Relaxed structures: In2MoO6

In In2MoO6, every In atom was replaced by Al, La or Tl. Each began in the structure of In2MoO6, and the atoms and the lattice relaxed within its symmetry.

Tl2MoO6 (P-31m), held on the lattice of In2MoO6, relaxed in PBEsol (VASP):
{"group": "P-31m", "cell": {"a": 5.267, "c": 4.429}, "sites": [["Mo", "1a", 0, 0, 0], ["O", "6k", 0, 0.3013, 0.2327], ["Tl", "2d", "1/3", "2/3", 0.5]]}
